Relaxed point defects in InHf4N3 (P63/mmc)

Each is one defect in a periodic cell, named by the atoms that it adds and removes. Nearby atoms may have rearranged, and its site needn't be the most stable one. Unless it was free, the lattice is the bulk crystal's, which may come from another functional.

One interstitial H atom (HHf32In8N24), relaxed in r2SCAN with the lattice free:
65
Lattice="3.2063 5.5534 0 3.2063 -5.5534 0 0 0 -25.4682" pbc="T T T"
N 3.208 0.002 -25.45
N 3.208 -5.548 -25.441
N 1.608 -2.776 -25.441
N 4.808 -2.776 -25.441
Hf 3.208 -3.7 -24.102
Hf 1.605 -0.923 -24.088
Hf 4.811 -0.923 -24.088
Hf 3.208 1.853 -24.088
N 3.208 -1.854 -22.854
N 1.6 0.931 -22.854
N 4.816 0.931 -22.854
N 3.208 3.705 -22.859
Hf 1.604 -2.774 -21.561
Hf 0.002 0.001 -21.561
Hf 3.208 0.002 -21.56
Hf 1.606 2.78 -21.561
In 3.208 -3.7 -19.095
In 1.605 -0.923 -19.095
In 4.811 -0.923 -19.095
In 3.208 1.854 -19.095
Hf 1.606 -2.775 -16.625
Hf 0.002 0.003 -16.625
Hf 3.208 0.002 -16.627
Hf 1.604 2.779 -16.625
N 3.208 -1.847 -15.33
N 1.606 0.927 -15.33
N 4.81 0.927 -15.33
N 3.208 3.705 -15.332
Hf 3.208 -3.7 -14.094
Hf 1.605 -0.923 -14.095
Hf 4.811 -0.923 -14.095
Hf 3.208 1.854 -14.095
N 1.605 -2.774 -12.739
N 0.002 0.002 -12.739
N 3.208 0.002 -12.738
N 1.605 2.779 -12.739
Hf 3.208 -1.852 -11.391
Hf 1.602 0.93 -11.391
Hf 4.814 0.93 -11.391
Hf 3.208 3.705 -11.389
N 3.208 -3.7 -10.15
N 1.6 -0.926 -10.157
N 4.816 -0.926 -10.157
N 3.208 1.859 -10.157
Hf 3.208 0.002 -8.889
Hf 1.604 -2.774 -8.842
Hf 0.002 0.002 -8.842
Hf 1.605 2.779 -8.842
In 3.208 -1.79 -6.405
In 1.656 0.899 -6.405
In 4.76 0.899 -6.405
In 3.208 3.705 -6.35
H 3.208 -3.7 -4.766
Hf 3.208 -5.526 -3.885
Hf 1.626 -2.787 -3.885
Hf 4.79 -2.787 -3.885
Hf 3.208 0.002 -3.857
N 1.585 -0.935 -2.582
N 4.831 -0.935 -2.582
N 3.208 1.877 -2.582
N 3.208 -3.7 -2.457
Hf 3.208 -1.835 -1.327
Hf 1.616 0.921 -1.327
Hf 4.8 0.921 -1.327
Hf 3.208 3.705 -1.327
